Relaxed point defects in CaZn3Ti4O12 (Im-3)

Each is one defect in a periodic cell, named by the atoms that it adds and removes. Nearby atoms may have rearranged, and its site needn't be the most stable one. Unless it was free, the lattice is the bulk crystal's, which may come from another functional.

One O vacancy (Ca4O47Ti16Zn12), relaxed in r2SCAN:
79
Lattice="7.4336 7.4336 0 0 -7.4336 7.4336 7.4336 0 -7.4336" pbc="T T T"
O 11.233 2.452 -6.015
O 11.149 5.107 -5.952
Ti 9.562 1.925 -5.67
Ti 12.991 5.593 -5.605
O 7.405 -1.082 -5.241
O 8.823 3.646 -5.159
O 13.426 3.754 -5.096
O 5.334 1.35 -3.82
O 9.782 1.526 -3.794
Zn 7.425 -3.73 -3.672
Zn 3.746 -0.007 -3.717
Zn 11.123 0.008 -3.699
O 12.51 1.499 -3.729
Ca 11.199 3.768 -3.671
O 9.793 5.935 -3.741
O 12.558 5.965 -3.715
Zn 6.99 -0.067 -3.61
O 8.922 3.723 -2.379
O 7.453 1.351 -2.264
O 13.367 3.705 -2.339
O 7.417 -1.405 -2.201
Ti 9.253 -1.856 -1.868
Ti 9.273 1.854 -1.911
Ti 12.986 1.857 -1.854
Ti 9.283 5.582 -1.903
Ti 5.571 -1.904 -1.796
Ti 5.588 1.887 -1.823
O 11.159 2.356 -1.487
O 11.14 5.101 -1.495
O 2.238 -0.001 -1.4
O 5.213 0.003 -1.381
O 9.667 0.009 -1.405
O 12.648 0.001 -1.395
Zn 11.115 -0.073 -0.057
O 8.805 -5.244 0.005
O 6.079 -2.243 0.019
O 8.798 -2.221 -0.004
Zn 3.726 -0.102 -0.037
Ca 7.435 -0.022 -0.036
O 6.109 2.236 -0.015
O 8.837 2.272 -0.014
Zn 7.452 3.741 0.022
Zn 10.851 3.783 -0.043
O 6.057 5.199 -0.008
O 8.812 5.214 -0.004
O 6.163 -5.282 0.056
Zn 7.464 -3.729 0.136
O 9.626 0.014 1.349
O 12.553 0.035 1.329
O 5.212 0.021 1.356
O 2.252 0.061 1.354
O 3.654 -4.984 1.455
O 3.681 -2.293 1.462
Ti 5.325 -5.516 1.748
Ti 5.541 -1.854 1.844
Ti 9.275 -1.834 1.841
Ti 1.811 -1.794 1.888
Ti 5.643 1.851 1.878
Ti 9.225 1.861 1.869
O 5.94 -3.766 2.323
O 1.425 -3.671 2.337
O 7.42 -1.39 2.261
O 7.44 1.36 2.258
O 2.437 -5.931 3.685
Ca 3.65 -3.627 3.741
Zn 7.418 -3.645 3.707
O 2.343 -1.491 3.708
O 5.065 -1.479 3.703
Zn 7.395 -0.029 3.727
O 1.507 -3.721 5.075
O 5.937 -3.716 5.055
O 7.429 -1.376 5.195
O 7.449 1.376 5.158
Ti 5.564 -1.855 5.544
Ti 1.864 -5.579 5.554
O 3.749 -5.072 5.905
O 3.713 -2.316 5.933
Ca 7.441 -0.044 7.297
Zn 3.813 -3.638 7.366
